Relaxed structures: Fm-3m Rb2Se(111) on R-3c Cr2O3(0001)

3 cells of Rb2Se(111) on 4 of Cr2O3(0001), with [1-21] along [1-210]; the film is strained by +1.0% and +1.0% in the plane and −0.9% along its normal. The learned potential PET-MAD placed the film on the substrate, for up to three pairs of terminations. DFT then relaxed up to 6 Å on each side of the interface, with the rest of the substrate held and the rest of the film rigid, and the same atoms of each slab alone.

The interface (64 Cr, 96 O, 24 Rb and 12 Se atoms), relaxed in r2SCAN+rVV10:
196
Lattice="9.886 0 0 -4.943 8.5616 0 0 0 48" pbc="T T F"
Cr -0.002 2.854 7.133
Cr 4.941 2.854 7.133
Cr -2.473 7.135 7.133
Cr 2.47 7.135 7.133
O 1.537 0.067 7.292
O 6.48 0.067 7.292
O 4.116 1.299 7.291
O 9.059 1.299 7.291
O 1.758 2.915 7.291
O 6.701 2.915 7.291
O -0.935 4.348 7.292
O 4.008 4.348 7.292
O 1.644 5.579 7.291
O 6.587 5.579 7.291
O -0.713 7.196 7.291
O 4.23 7.196 7.291
Cr 2.471 1.427 8.2
Cr 7.414 1.427 8.2
Cr -0.001 5.707 8.2
Cr 4.942 5.707 8.2
Cr -0.001 0 8.548
Cr 4.942 0 8.548
Cr -2.472 4.281 8.548
Cr 2.471 4.281 8.548
O 3.24 0.105 9.548
O 8.183 0.105 9.548
O 0.944 1.421 9.549
O 5.887 1.421 9.549
O 3.231 2.754 9.548
O 8.174 2.754 9.548
O 0.768 4.386 9.548
O 5.712 4.386 9.548
O -1.528 5.701 9.549
O 3.415 5.701 9.549
O 0.759 7.035 9.548
O 5.702 7.035 9.548
Cr -0.001 2.854 10.4
Cr 4.942 2.854 10.4
Cr -2.472 7.135 10.4
Cr 2.471 7.135 10.4
Cr 2.471 1.427 10.978
Cr 7.414 1.427 10.978
Cr 0 5.708 10.978
Cr 4.943 5.708 10.978
O -0.76 1.537 11.818
O 4.183 1.537 11.818
O 1.521 2.854 11.818
O 6.464 2.854 11.818
O -0.76 4.171 11.818
O 4.183 4.171 11.818
O -3.232 5.818 11.818
O 1.711 5.818 11.818
O -0.951 7.135 11.818
O 3.992 7.135 11.818
O -3.232 8.451 11.818
O 1.711 8.451 11.818
Cr 0 0 12.767
Cr 4.943 0 12.767
Cr -2.472 4.281 12.767
Cr 2.472 4.281 12.767
Cr 0 2.854 13.141
Cr 4.943 2.854 13.141
Cr -2.471 7.135 13.141
Cr 2.471 7.135 13.141
O 3.423 0 14.089
O 8.366 0 14.089
O 0.76 1.317 14.089
O 5.703 1.317 14.089
O -1.711 2.964 14.089
O 3.232 2.964 14.089
O 0.951 4.281 14.089
O 5.894 4.281 14.089
O -1.711 5.598 14.089
O 3.232 5.598 14.089
O -4.183 7.245 14.089
O 0.76 7.245 14.089
Cr 2.472 1.427 15.037
Cr 7.415 1.427 15.037
Cr 0 5.708 15.037
Cr 4.943 5.708 15.037
Cr 0 0 15.412
Cr 4.943 0 15.412
Cr -2.472 4.281 15.412
Cr 2.472 4.281 15.412
O 1.711 0.11 16.36
O 6.654 0.11 16.36
O 3.992 1.427 16.36
O 8.935 1.427 16.36
O 1.711 2.744 16.36
O 6.654 2.744 16.36
O -0.76 4.391 16.36
O 4.183 4.391 16.36
O 1.521 5.708 16.36
O 6.463 5.708 16.36
O -0.76 7.024 16.36
O 4.183 7.024 16.36
Cr 0 2.854 17.308
Cr 4.943 2.854 17.308
Cr -2.471 7.135 17.308
Cr 2.471 7.135 17.308
Cr 2.472 1.427 17.683
Cr 7.415 1.427 17.683
Cr 0 5.708 17.683
Cr 4.943 5.708 17.683
O 0.76 1.537 18.631
O 5.703 1.537 18.631
O -1.52 2.854 18.631
O 3.423 2.854 18.631
O 0.76 4.171 18.631
O 5.703 4.171 18.631
O -1.711 5.818 18.631
O 3.232 5.818 18.631
O -3.992 7.135 18.631
O 0.951 7.135 18.631
O -1.711 8.451 18.631
O 3.232 8.451 18.631
Cr 0 0 19.58
Cr -2.464 4.303 19.603
Cr 2.448 4.276 19.604
Cr 0.015 8.544 19.604
Cr 4.943 2.854 19.829
Cr 0.006 2.85 19.96
Cr -2.477 7.132 19.96
Cr 2.472 7.141 19.96
O 1.541 0.009 20.88
O 6.475 0.002 20.926
O 9.107 1.33 20.88
O 4.16 1.384 20.948
O 6.607 2.911 20.947
O 1.708 2.953 20.926
O -0.934 4.291 20.889
O 4.062 4.266 20.947
O 1.695 5.607 20.89
O 6.646 5.606 20.926
O -0.76 7.225 20.89
O 4.18 7.222 20.88
Cr 0 5.708 21.93
Cr 2.419 1.397 22.015
Cr 7.466 1.396 22.014
Cr 4.944 5.769 22.014
Cr 0 0 22.127
Cr 4.943 2.854 22.214
Cr -2.437 4.269 22.218
Cr 2.465 4.316 22.218
Cr -0.028 8.538 22.219
O 5.834 1.445 23.093
O 3.278 2.787 23.093
O 5.718 4.33 23.091
O 3.234 0.003 23.193
O 8.28 0.076 23.177
O 0.869 1.353 23.177
O 8.266 2.799 23.192
O 0.821 4.414 23.178
O -1.531 5.644 23.178
O 3.329 5.759 23.192
O 0.711 7.066 23.178
O 5.68 7.133 23.177
Cr 0.127 2.873 23.827
Cr -2.519 7.014 23.826
Cr 2.392 7.235 23.827
Rb 4.951 2.862 25.269
Rb 0 0.001 25.552
Rb 0 5.71 25.578
Se 1.381 2.865 26.209
Se -3.155 5.935 26.209
Se 1.775 8.328 26.209
Rb 3.395 0.189 27.123
Rb 8.032 2.848 27.141
Rb 3.404 5.532 27.139
Rb 6.589 0.002 29.537
Rb 1.646 2.856 29.537
Rb -3.297 5.71 29.537
Se 3.297 0.002 30.665
Se -1.646 2.856 30.665
Se 3.297 5.71 30.665
Rb 9.883 0 31.795
Rb 4.94 2.854 31.795
Rb -0.003 5.708 31.795
Rb 3.294 0.002 34.112
Rb -1.649 2.856 34.112
Rb 3.294 5.71 34.112
Se 0.002 0.002 35.24
Se 4.945 2.856 35.24
Se 0.002 5.71 35.24
Rb 6.588 0 36.37
Rb 1.645 2.854 36.37
Rb 6.588 5.708 36.37
Rb 4.942 2.852 38.674
Rb 0 5.706 38.674
Rb 4.943 8.56 38.674
Se 1.649 2.848 39.857
Se 6.593 5.701 39.857
Se 1.649 8.555 39.857
Rb 8.238 2.847 41.01
Rb 3.295 5.701 41.01
Rb -1.648 8.555 41.01

The strained slab of Fm-3m Rb2Se(111) alone (24 Rb and 12 Se atoms), relaxed in r2SCAN+rVV10:
36
Lattice="9.886 0 0 -4.943 8.5616 0 0 0 30.24" pbc="T T F"
Rb 9.869 0.01 7.064
Rb 4.926 2.864 7.065
Rb -0.013 5.718 7.062
Se 6.57 0.005 8.227
Se 1.627 2.86 8.226
Se 6.571 5.714 8.229
Rb 3.281 0.004 9.401
Rb 8.224 2.859 9.401
Rb 3.28 5.712 9.403
Rb 6.588 0.005 11.706
Rb 1.645 2.859 11.706
Rb -3.298 5.713 11.706
Se 3.296 0.005 12.833
Se -1.647 2.859 12.833
Se 3.296 5.713 12.833
Rb 9.882 0.003 13.963
Rb 4.939 2.857 13.963
Rb -0.004 5.71 13.963
Rb 3.292 0.005 16.281
Rb -1.651 2.859 16.281
Rb 3.292 5.713 16.281
Se 0 0.005 17.408
Se 4.943 2.859 17.408
Se 0 5.713 17.408
Rb 6.587 0.003 18.538
Rb 1.644 2.857 18.538
Rb 6.587 5.71 18.538
Rb 9.884 0.001 20.842
Rb 4.941 2.855 20.842
Rb -0.002 5.709 20.842
Se 1.648 2.85 22.025
Se 6.591 5.704 22.025
Se 1.648 8.558 22.025
Rb 8.237 2.85 23.178
Rb 3.294 5.704 23.178
Rb -1.649 8.558 23.178
